Relaxed surfaces of BiSc4O4Si2 (I4/mmm)

Miller indices refer to the conventional cell with roughly a = 3.6 Å, c = 26.6 Å. A slab's termination, or an adsorbate's site, needn't be the most stable one. Unless it was free, the lattice is the bulk crystal's, which may come from another functional.

A (001) slab (2 Bi, 8 O, 8 Sc and 4 Si atoms), relaxed in r2SCAN:
22
Lattice="3.6401 0 0 0 7.2802 0 0 0 28.1785" pbc="T T F"
Bi 0 7.154 7.501
Sc 1.82 1.58 9.698
Sc 1.82 5.532 9.745
O 1.82 3.557 10.351
O 0 1.718 10.684
O 0 5.407 10.764
O 1.82 7.212 10.87
Sc 0 3.546 11.538
Sc 0 7.222 11.799
Si 0 1.833 14.028
Si 1.82 3.645 13.955
Si 0 5.455 14.223
Si 1.82 7.267 14.15
Sc 1.82 1.878 16.379
Sc 1.82 5.554 16.64
O 0 1.888 17.309
O 1.82 3.694 17.415
O 1.82 0.102 17.495
O 0 5.543 17.828
Sc 0 3.568 18.433
Sc 0 0.24 18.48
Bi 1.82 1.947 20.678

A (001) slab (2 Bi, 8 O, 8 Sc and 4 Si atoms), relaxed in r2SCAN with the first 10 atoms held:
22
Lattice="5.1479 0 0 0 5.1479 0 0 0 25.9019" pbc="T T F"
O 1.287 1.287 10.695
O 3.861 1.287 10.695
O 1.287 3.861 10.695
O 3.861 3.861 10.695
Sc 0 0 11.701
Sc 2.574 2.574 11.701
Si 1.287 1.287 14.089
Si 3.861 1.287 14.089
Si 1.287 3.861 14.089
Si 3.861 3.861 14.089
Bi 0.01 0.324 7.235
Bi 2.581 2.25 7.237
Sc 2.573 0.012 9.729
Sc 5.147 2.562 9.729
Sc 2.574 0 16.378
Sc 0.001 2.574 16.378
O 1.287 1.287 17.484
O 3.861 1.287 17.483
O 1.287 3.861 17.483
O 3.861 3.861 17.483
Sc 0 0 18.316
Sc 2.574 2.574 18.315

A (103) slab (8 Bi, 32 O, 32 Sc and 16 Si atoms), relaxed in r2SCAN:
88
Lattice="7.2802 0 0 -1.82 14.3573 0 0 0 28.3663" pbc="T T F"
O 5.46 10.642 7.869
O 1.82 10.828 7.869
Bi 5.46 14.141 7.92
Sc -0.045 11.544 8.333
Sc 3.686 11.543 8.335
O 1.819 3.228 8.533
O 5.461 3.223 8.53
Si 0.007 6.848 8.637
Si 3.633 6.841 8.674
Sc -0.002 4.037 8.974
Sc 3.642 4.006 9.014
Sc 1.818 9.186 9.243
Sc 5.462 9.124 9.257
O 0 10.04 9.653
O 3.64 10.036 9.653
Sc 1.766 1.585 9.791
Sc 5.513 1.582 9.793
Si 5.471 6.187 10.05
Si 1.808 6.196 10.058
O 3.64 2.355 10.196
O -0.001 2.485 10.279
Bi 1.82 13.089 10.642
Bi 5.458 12.983 10.818
O 1.819 9.303 11.319
O 5.462 9.295 11.328
Si 0.001 5.516 11.736
Si 3.638 5.475 11.718
Sc 0.002 10.221 11.737
Sc 3.639 10.215 11.737
O 1.812 1.662 11.904
O 5.468 1.664 11.907
Sc 3.639 2.549 12.288
Sc 0.001 2.58 12.349
Sc 1.817 7.706 12.683
Sc 5.463 7.704 12.685
O 0 8.632 13.066
O 3.64 8.619 13.06
Sc 1.824 0.041 13.21
Sc 5.456 0.044 13.214
Si 1.818 4.729 13.405
Si 5.462 4.728 13.418
O 0.001 0.952 13.627
O 3.639 0.952 13.617
Bi 5.455 11.61 14.142
Bi 1.825 11.567 14.224
O 1.819 7.868 14.739
O 5.461 7.868 14.749
Si 3.639 4.092 14.949
Si 0.002 4.091 14.961
Sc -0.004 8.779 15.156
Sc 3.645 8.776 15.153
O 1.82 0.188 15.3
O 5.46 0.201 15.306
Sc 0.003 1.114 15.683
Sc 3.637 1.116 15.681
Sc 1.819 6.239 16.017
Sc 5.461 6.271 16.078
O 0.008 7.158 16.462
O 3.632 7.156 16.46
Si 1.819 3.304 16.63
Si 5.462 3.344 16.648
Sc -0.002 12.956 16.629
Sc 3.641 12.962 16.63
O 1.818 13.882 17.039
O 5.461 13.875 17.048
Bi 1.822 10.194 17.549
Bi 5.46 10.088 17.724
O 1.821 6.335 18.087
O 5.46 6.465 18.171
Si 0.012 2.623 18.309
Si 3.629 2.633 18.317
Sc 0.054 7.235 18.575
Sc 3.587 7.238 18.573
O 0 13.137 18.713
O 3.64 13.141 18.714
Sc 5.462 13.991 19.123
Sc 1.818 14.053 19.109
Sc 1.822 4.783 19.392
Sc 5.459 4.813 19.352
Si 1.813 1.971 19.73
Si 5.468 1.979 19.692
O 0.001 5.592 19.833
O 3.639 5.597 19.836
Sc 0.045 11.633 20.033
Sc 3.595 11.634 20.031
Bi 1.82 9.036 20.446
O 5.46 12.349 20.497
O 1.82 12.535 20.498

A (105) slab (4 Bi, 16 O, 16 Sc and 8 Si atoms), relaxed in r2SCAN:
44
Lattice="3.6401 0 0 -1.82 16.0976 0 0 0 26.2439" pbc="T T F"
O 1.82 2.596 7.424
Sc 0 3.37 8.009
Si 0 6.288 8.092
O 1.82 10.382 8.068
Sc 1.82 0.805 8.503
Sc 0 11.119 8.636
Bi 1.82 13.975 8.697
O 0 1.571 8.98
Sc 1.82 8.539 9.086
Si 1.82 5.384 9.358
O 0 9.373 9.652
O 1.82 0.618 10.524
Si 0 4.415 10.873
Sc 0 1.417 11.092
O 1.82 8.261 11.132
Sc 0 14.846 11.429
Sc 0 9.07 11.721
Bi 1.82 11.903 11.734
O 1.82 15.656 12.008
Sc 1.82 6.422 12.186
Si 1.82 3.396 12.422
O 0 7.287 12.727
O 0 14.619 13.517
Si 0 2.412 13.822
Sc 1.82 15.485 14.058
O 1.82 6.25 14.236
Bi 1.82 10.003 14.51
Sc 0 12.836 14.522
Sc 0 7.06 14.815
O 1.82 13.645 15.112
Sc 1.82 4.391 15.152
Si 1.82 1.394 15.371
O 0 5.191 15.72
O 0 12.533 16.592
Si 0 0.424 16.886
Sc 1.82 13.367 17.158
O 1.82 4.237 17.264
Bi 1.82 7.931 17.547
Sc 0 10.787 17.608
Sc 0 5.004 17.74
Sc 1.82 2.439 18.234
O 1.82 11.524 18.176
Si 0 15.618 18.152
O 0 3.213 18.82

A (107) slab (4 Bi, 16 O, 16 Sc and 8 Si atoms), relaxed in r2SCAN with the first 15 atoms held:
44
Lattice="3.6401 0 0 -1.82 18.402 0 0 0 26.1661" pbc="T T F"
Si 0 3.531 11.113
O 1.82 16.963 11.39
O 1.82 7.24 12.15
Si 1.82 2.271 12.426
O 0 15.703 12.703
Sc 1.82 5.254 12.767
Sc 0 7.939 12.82
Bi 1.82 10.842 13.083
Sc 0 13.744 13.346
Sc 1.82 16.429 13.399
O 0 5.98 13.463
Si 0 1.011 13.74
O 1.82 14.443 14.017
O 1.82 4.72 14.776
Si 0 18.152 15.053
O 1.82 2.307 7.401
Bi 1.82 15.671 7.915
Sc 0 2.968 8.094
Sc 1.82 0.354 8.196
Si 0 5.809 8.672
O 0 1.05 8.778
O 1.82 9.735 9.376
Si 1.82 4.726 9.797
Sc 1.82 7.782 10.122
Sc 0 10.367 10.051
O 0 18.273 10.15
Bi 1.82 13.231 10.45
Sc 0 16.269 10.702
Sc 0 0.542 10.831
O 0 8.503 10.804
O 0 13.087 15.318
Sc 1.82 2.777 15.405
Sc 0 5.509 15.389
Bi 1.82 8.266 15.785
Sc 0 11.186 16.015
Sc 1.82 13.787 16.009
O 0 3.554 16.249
Si 1.82 16.843 16.312
O 1.82 11.809 16.707
O 1.82 2.078 17.43
Si 0 15.726 17.432
Sc 1.82 0.036 18.013
Sc 0 2.569 18.056
O 0 0.688 18.749
